Relaxed structures from a DFT study of these cases:
- the reaction O-H* + Hf(MeCp)2Me(OMe) → O-Hf(MeCp)2Me* + MeOH (Hf(MeCp)2Me(OMe) = methoxo(methyl)bis(methylcyclopentadienyl)hafnium) at a full inhibitor layer of bis(dimethylamino)dimethylsilane (bound by SiMe2(NMe2)2 + H* → SiC4H12N* + C2H7N; 2.1 per nm²), less one molecule per cell, on amorphous SiO2 with 4.1 OH per nm²
- the reaction O-H* + Hf(MeCp)2Me(OMe) → O-Hf(MeCp)2(OMe)* + CH4 (Hf(MeCp)2Me(OMe) = methoxo(methyl)bis(methylcyclopentadienyl)hafnium) at a full inhibitor layer of bis(dimethylamino)dimethylsilane (bound by SiMe2(NMe2)2 + H* → SiC4H12N* + C2H7N; 2.1 per nm²), less one molecule per cell, on amorphous SiO2 with 4.1 OH per nm²
- methoxo(methyl)bis(methylcyclopentadienyl)hafnium adsorbed on a full inhibitor layer of bis(dimethylamino)dimethylsilane (bound by SiMe2(NMe2)2 + H* → SiC4H12N* + C2H7N; 2.1 per nm²), less one molecule per cell, on amorphous SiO2 with 4.1 OH per nm²
- the reaction O-[C4H12NSi]* + Hf(MeCp)2Me(OMe) → O-Hf(MeCp)2(OMe)* + [C4H12NSi]Me (Hf(MeCp)2Me(OMe) = methoxo(methyl)bis(methylcyclopentadienyl)hafnium) at a full inhibitor layer of bis(dimethylamino)dimethylsilane (bound by SiMe2(NMe2)2 + H* → SiC4H12N* + C2H7N; 2.1 per nm²), less one molecule per cell, on amorphous SiO2 with 4.1 OH per nm²
- the reaction O-H* + Hf(MeCp)2Me(OMe) → O-Hf(MeCp)2Me* + MeOH (Hf(MeCp)2Me(OMe) = methoxo(methyl)bis(methylcyclopentadienyl)hafnium) at a full inhibitor layer of bis(dimethylamino)dimethylsilane (bound by SiMe2(NMe2)2 + H* → SiC4H12N* + C2H7N; 2.1 per nm²) on amorphous SiO2 with 4.1 OH per nm²
- the reaction O-[C4H12NSi]* + Hf(MeCp)2Me(OMe) → O-Hf(MeCp)2(OMe)* + [C4H12NSi]Me (Hf(MeCp)2Me(OMe) = methoxo(methyl)bis(methylcyclopentadienyl)hafnium) at a full inhibitor layer of bis(dimethylamino)dimethylsilane (bound by SiMe2(NMe2)2 + H* → SiC4H12N* + C2H7N; 2.1 per nm²) on amorphous SiO2 with 4.1 OH per nm²
- the reaction O-H* + Hf(MeCp)2Me(OMe) → O-Hf(MeCp)2(OMe)* + CH4 (Hf(MeCp)2Me(OMe) = methoxo(methyl)bis(methylcyclopentadienyl)hafnium) at a full inhibitor layer of bis(dimethylamino)dimethylsilane (bound by SiMe2(NMe2)2 + H* → SiC4H12N* + C2H7N; 2.1 per nm²) on amorphous SiO2 with 4.1 OH per nm²
- methoxo(methyl)bis(methylcyclopentadienyl)hafnium adsorbed on a full inhibitor layer of bis(dimethylamino)dimethylsilane (bound by SiMe2(NMe2)2 + H* → SiC4H12N* + C2H7N; 2.1 per nm²) on amorphous SiO2 with 4.1 OH per nm²

They can include metastable forms and reference structures, such as a clean host or a free molecule. Learned potentials proposed many of the starting structures, and made any amorphous part.

A slab (C8H34N2O60Si31), relaxed in r2SCAN+rVV10 with the first 34 atoms held:
135
Lattice="12.0481 0 0 -0.1842 12.0409 0 0 0 27.5" pbc="T T F"
H 6.495 8.504 6
H 1.397 2.37 6.221
H 5.891 4.253 6.189
H 11.44 11.547 6.235
O 0.269 11.591 6.618
O 0.771 2.226 6.933
O 8.161 3.645 7.092
H 10.633 4.226 7.212
Si 6.606 3.958 7.436
Si 6.571 8.685 7.449
Si 0.771 0.764 7.654
O 7.192 10.182 7.743
H 2.94 4.14 7.884
Si 9.444 3.98 8.027
O 5.941 2.668 8.148
O 7.549 7.546 8.092
O 5.076 8.57 8.086
O 2.237 0.405 8.21
O 6.488 5.182 8.481
O 9.145 0.083 8.704
O 11.695 0.874 8.784
O 9.067 5.368 8.81
O 3.884 10.753 8.875
O 9.703 2.679 8.951
Si 7.654 6.183 8.968
Si 7.948 10.878 9
Si 3.326 0.06 9.347
Si 10.2 1.178 9.301
Si 4.285 9.267 9.312
O 8.806 9.659 9.647
O 2.968 8.441 9.835
O 6.863 11.426 10.101
O 5.329 9.28 10.562
O 2.308 11.819 10.685
Si 3.018 4.295 9.331
O 3.005 5.889 9.476
O 4.473 1.165 9.662
Si 5.366 2.515 9.664
O 4.389 3.749 9.991
O 1.812 3.579 10.144
O 7.319 6.453 10.525
Si 2.843 7.026 10.581
O 6.555 2.633 10.777
O 10.342 1.074 10.898
Si 9.187 9.486 11.223
O 1.397 6.806 11.285
O 11.74 3.253 11.534
O 10.658 10.033 11.52
O 4.127 7.038 11.586
Si 1.309 3.306 11.661
O 9.011 7.971 11.735
Si 7.087 11.49 11.708
O 9.069 3.159 11.836
Si 10.488 2.317 11.921
Si 4.967 8.404 11.92
O 7.968 0.857 12.018
Si 7.604 2.419 11.992
Si 7.67 7.09 11.964
Si 2.003 0.282 12.14
O 8.142 10.348 12.109
O 1.969 1.919 12.218
O 0.315 11.816 12.351
O 6.404 7.963 12.513
O 1.691 4.581 12.621
Si 1.152 6.123 12.742
O 5.842 11.368 12.73
Si 11.417 10.609 12.827
O 3.995 9.259 12.879
O 7.971 5.973 13.071
O 11.69 6.126 13.343
O 0.248 9.352 13.34
O 2.734 11.603 13.267
O 10.771 1.803 13.406
O 7.076 2.775 13.478
H 9.305 3.863 13.572
H 5.232 5.491 13.556
O 1.926 7.166 13.737
O 10.381 11.243 13.919
Si 3.363 10.277 13.974
Si 1.133 8.465 14.369
Si 5.936 11.34 14.391
Si 10.313 0.716 14.526
H 4.863 4.03 14.456
O 9.31 4.214 14.474
C 4.824 5.12 14.499
H 3.779 5.432 14.539
Si 8.561 5.656 14.548
H 7.981 10.417 14.451
O 8.737 1.005 14.759
Si 7.382 1.898 14.85
O 6.195 0.805 14.948
H 1.054 2.685 14.881
Si 11.298 6.451 14.919
O 2.28 9.476 14.893
O 7.126 10.374 14.89
O 4.546 10.744 14.948
O 9.705 6.734 14.983
H 5.856 8.138 15.084
H 2.419 3.766 15.19
O 0.069 7.794 15.397
C 1.647 3.159 15.665
O 7.402 5.585 15.658
O 11.178 0.862 15.858
O 11.719 5.225 15.85
Si 5.752 5.848 15.93
C 5.542 7.681 16.024
H 7.511 3.747 16.103
H 2.149 2.364 16.221
O 7.302 2.804 16.167
H 4.497 7.95 16.197
H 11.203 1.74 16.345
H 4.537 3.323 16.554
Si 0.541 4.171 16.75
H 6.145 8.152 16.802
H 9.732 4.244 17.103
N 5.28 5.103 17.394
N 11.429 3.061 17.464
C 4.776 3.749 17.526
H 2.283 5.708 17.596
C 10.125 3.584 17.873
H 9.418 2.761 18.005
H 5.511 3.089 18
C 1.443 5.164 18.038
H 3.866 3.742 18.138
H 0.92 1.82 18.209
C 11.989 2.196 18.509
H 0.77 5.898 18.489
H 6.008 6.689 18.571
H 11.338 1.332 18.662
C 5.644 5.668 18.68
H 10.184 4.142 18.819
H 1.843 4.539 18.839
H 6.43 5.077 19.172
H 4.777 5.689 19.352
H 0.046 2.723 19.466

A slab (C22H54HfN2O61Si31), relaxed in r2SCAN+rVV10 with the first 34 atoms held:
171
Lattice="12.0481 0 0 -0.1842 12.0409 0 0 0 30" pbc="T T F"
H 6.495 8.504 6
H 1.397 2.37 6.221
H 5.891 4.253 6.189
H 11.44 11.547 6.236
O 0.269 11.591 6.618
O 0.771 2.226 6.933
O 8.161 3.645 7.092
H 10.633 4.226 7.212
Si 6.606 3.958 7.436
Si 6.571 8.685 7.449
Si 0.771 0.764 7.654
O 7.192 10.182 7.744
H 2.94 4.14 7.884
Si 9.444 3.98 8.027
O 5.941 2.668 8.148
O 7.549 7.546 8.092
O 5.076 8.57 8.086
O 2.237 0.405 8.21
O 6.488 5.182 8.481
O 9.145 0.083 8.704
O 11.695 0.874 8.784
O 9.067 5.368 8.81
O 3.884 10.753 8.875
O 9.703 2.679 8.951
Si 7.654 6.183 8.968
Si 7.948 10.878 9.001
Si 3.326 0.06 9.346
Si 10.2 1.178 9.301
Si 4.285 9.267 9.312
O 8.806 9.659 9.647
O 2.968 8.441 9.835
O 6.863 11.426 10.101
O 5.329 9.28 10.562
O 2.308 11.819 10.685
Si 2.985 4.321 9.343
O 2.917 5.907 9.557
O 4.466 1.177 9.668
Si 5.357 2.535 9.67
O 4.366 3.767 9.976
O 1.779 3.607 10.163
O 7.325 6.468 10.518
Si 2.789 7.058 10.66
O 6.528 2.679 10.806
O 10.397 1.11 10.896
Si 9.215 9.493 11.208
O 10.712 10.034 11.386
O 1.383 6.834 11.471
O 11.754 3.31 11.643
O 4.101 7.071 11.636
Si 1.326 3.362 11.701
O 9.03 7.985 11.739
Si 7.139 11.522 11.702
O 9.09 3.195 11.779
O 8.02 0.898 11.92
Si 10.487 2.349 11.935
Si 4.987 8.416 11.922
Si 7.642 2.458 11.973
Si 7.693 7.086 11.958
Si 2.045 0.358 12.117
O 8.206 10.385 12.105
O 2.031 1.984 12.219
O 0.343 11.922 12.306
O 6.426 7.962 12.506
O 1.749 4.608 12.682
Si 11.53 10.612 12.65
O 5.933 11.427 12.776
O 4.05 9.337 12.859
O 8.006 5.928 13.024
Si 1.211 6.126 12.959
O 0.518 9.412 12.988
O 2.818 11.724 13.234
O 10.756 1.778 13.415
O 7.173 2.723 13.501
O 11.874 5.997 13.844
O 10.491 11.127 13.795
O 2 7.244 13.865
Si 3.432 10.387 13.922
H 5.098 4.78 14.025
Si 1.202 8.632 14.232
H 10.231 4.234 14.295
Si 10.362 0.572 14.439
Si 6.005 11.359 14.434
Si 8.596 5.782 14.53
H 7.998 10.366 14.503
O 8.766 0.771 14.63
O 9.382 4.357 14.732
H 5.428 7.896 14.714
Si 7.525 1.81 14.827
O 9.682 6.972 14.764
O 2.303 9.646 14.819
H 0.337 3.009 14.881
H 2.106 3.109 14.935
O 7.137 10.319 14.929
O 4.585 10.808 14.95
O 6.274 0.81 15.047
C 4.862 4.702 15.09
H 3.793 4.896 15.213
Si 11.251 6.823 15.186
O -0.035 8.269 15.19
H 5.054 3.671 15.397
C 1.19 3.347 15.476
H 2.774 0.965 15.582
H 1.13 4.435 15.557
O 7.422 5.788 15.611
O 11.071 0.719 15.846
C 5.279 7.669 15.768
H 4.22 7.817 15.994
O 7.689 2.713 16.147
H 8.36 3.403 16.053
Si 5.826 5.934 16.093
H 12.021 0.665 16.192
H 5.863 8.402 16.328
H 2.366 11.432 16.344
H 9.004 8.375 16.378
C 2.597 0.46 16.533
O 11.405 6.274 16.689
N 1.343 0.915 17.135
H 1.779 9.716 17.085
H 3.464 0.641 17.183
Si 1.156 2.672 17.202
H 1.924 7.97 17.261
H 10.626 10.641 17.292
C 9.054 8.243 17.446
H 10.839 2.195 17.586
H 8.977 11.17 17.604
H 3.541 2.899 17.711
H 6.301 3.634 17.659
H 11.134 3.931 17.668
H 8.359 6.14 17.727
N 5.676 5.639 17.777
C 1.573 8.886 17.757
H 2.769 4.448 17.944
C 11.521 2.955 17.97
O 0.201 8.847 18.048
C 9.825 10.629 18.031
C 2.642 3.375 18.11
C 8.703 7.066 18.16
H 4.917 7.538 18.278
H 0.779 11.217 18.277
C 1.118 0.245 18.421
C 6.099 4.403 18.402
C 9.435 9.236 18.371
Hf 11.153 7.285 18.501
H 2.17 9.029 18.667
C 5.293 6.635 18.756
H 0.224 0.644 18.899
H 0.814 4.681 18.862
H 10.167 11.172 18.911
H 7.017 4.542 18.995
H 1.97 0.386 19.104
H 11.519 2.906 19.06
H 5.325 4.032 19.086
H 2.625 3.203 19.189
H 2.225 6.873 19.318
H 4.503 6.236 19.408
H 6.135 6.923 19.401
C 0.519 5.479 19.508
C 8.88 7.328 19.53
C 9.369 8.657 19.659
C 1.265 6.644 19.752
H 10.597 4.797 20.302
C 11.37 5.549 20.258
H 8.69 6.636 20.335
H 0.712 9.589 20.464
H 9.612 9.164 20.583
C 0.548 7.457 20.668
C 11.408 6.766 20.986
C 0.95 8.801 21.184
H 2.023 8.843 21.376
H 10.654 7.121 21.67
H 0.431 9.03 22.115

A slab (C17H39HfNO61Si30), relaxed in r2SCAN+rVV10 with the first 34 atoms held:
149
Lattice="12.0481 0 0 -0.1842 12.0409 0 0 0 30" pbc="T T F"
H 6.495 8.504 6
H 1.397 2.37 6.221
H 5.891 4.253 6.189
H 11.44 11.547 6.235
O 0.269 11.591 6.618
O 0.771 2.226 6.933
O 8.161 3.645 7.092
H 10.633 4.226 7.212
Si 6.606 3.958 7.436
Si 6.571 8.685 7.449
Si 0.771 0.764 7.654
O 7.192 10.182 7.744
H 2.94 4.14 7.884
Si 9.444 3.98 8.027
O 5.941 2.668 8.148
O 7.549 7.546 8.092
O 5.076 8.57 8.086
O 2.237 0.405 8.21
O 6.488 5.182 8.481
O 9.145 0.083 8.704
O 11.695 0.874 8.784
O 9.067 5.368 8.81
O 3.884 10.753 8.875
O 9.703 2.679 8.951
Si 7.654 6.183 8.968
Si 7.948 10.878 9.001
Si 3.326 0.06 9.346
Si 10.2 1.178 9.301
Si 4.285 9.267 9.312
O 8.806 9.659 9.647
O 2.968 8.441 9.835
O 6.863 11.426 10.101
O 5.329 9.28 10.562
O 2.308 11.819 10.685
Si 3.018 4.303 9.336
O 3.001 5.896 9.492
O 4.473 1.166 9.664
Si 5.368 2.516 9.666
O 4.392 3.751 9.989
O 1.814 3.598 10.164
O 7.312 6.463 10.52
Si 2.839 7.032 10.602
O 6.561 2.633 10.78
O 10.349 1.077 10.898
Si 9.191 9.477 11.217
O 1.41 6.801 11.337
O 10.672 10.022 11.469
O 11.753 3.253 11.562
O 4.128 7.047 11.602
Si 1.323 3.323 11.686
O 9.006 7.969 11.741
Si 7.098 11.494 11.706
O 9.084 3.157 11.844
Si 10.501 2.313 11.929
Si 4.966 8.415 11.924
O 7.983 0.859 12.015
Si 7.616 2.423 11.994
Si 7.658 7.09 11.964
Si 2.012 0.302 12.132
O 8.16 10.354 12.11
O 1.992 1.934 12.226
O 0.312 11.854 12.319
O 6.407 7.985 12.515
O 1.708 4.579 12.664
O 5.855 11.369 12.729
Si 1.169 6.121 12.806
Si 11.454 10.603 12.755
O 3.993 9.28 12.877
O 7.932 5.959 13.06
O 0.351 9.381 13.22
O 2.732 11.63 13.27
O 10.781 1.772 13.41
O 11.715 6.114 13.419
O 7.093 2.767 13.483
H 9.365 3.912 13.597
O 1.941 7.182 13.788
O 10.412 11.199 13.87
Si 3.367 10.302 13.971
H 4.989 5.084 14.076
Si 1.141 8.509 14.342
H 7.908 10.255 14.291
Si 5.95 11.339 14.39
Si 10.304 0.66 14.486
O 9.322 4.261 14.496
Si 8.558 5.695 14.537
O 8.759 0.991 14.774
Si 7.404 1.893 14.854
O 9.667 6.827 14.903
H 5.587 7.995 14.908
O 2.273 9.526 14.895
O 7.151 10.376 14.873
O 4.552 10.764 14.946
O 6.224 0.796 14.964
Si 11.273 6.537 14.97
C 4.719 4.94 15.127
H 3.682 5.266 15.243
H 4.765 3.869 15.331
O -0.007 7.957 15.331
O 7.416 5.614 15.664
O 11.104 0.814 15.881
H 11.932 0.347 16.003
H 7.519 3.764 16.03
O 11.693 5.452 16.045
C 5.578 7.764 15.975
H 1.231 3.186 16.082
O 7.344 2.82 16.157
Si 5.851 5.951 16.201
H 4.613 8.083 16.375
H 6.356 8.381 16.424
H 2.375 7.017 16.681
C 1.258 3.319 17.154
H 9.504 7.204 17.387
H 8.96 4.564 17.473
H 3.003 4.677 17.451
H 5.302 3.485 17.562
C 2.224 7.355 17.716
H 2.226 8.451 17.716
H 11.518 2.18 17.825
C 2.175 4.121 17.867
N 5.692 5.537 17.854
Hf -0.069 5.272 18.031
C 0.313 2.807 18.071
C 9.47 5.137 18.231
C 9.767 6.526 18.185
O 1.021 6.881 18.247
C 5.638 4.167 18.34
H 3.089 7.01 18.298
H 6.109 7.483 18.546
H 6.62 3.819 18.688
H 11.141 8.833 18.84
C 6.082 6.457 18.911
C 1.821 4.095 19.243
H 4.94 4.097 19.181
H 7.071 6.212 19.32
C 0.677 3.277 19.361
C 9.988 4.626 19.433
C 10.461 6.878 19.362
H 5.359 6.411 19.735
C 10.929 8.243 19.731
H 9.923 3.6 19.76
H 3.041 5.679 20.021
C 10.634 5.691 20.118
H 0.165 3.057 20.286
H 11.84 8.2 20.326
H 10.163 8.764 20.312
C 2.52 4.787 20.367
H 3.259 4.129 20.832
H 1.818 5.089 21.146
H 11.138 5.624 21.071
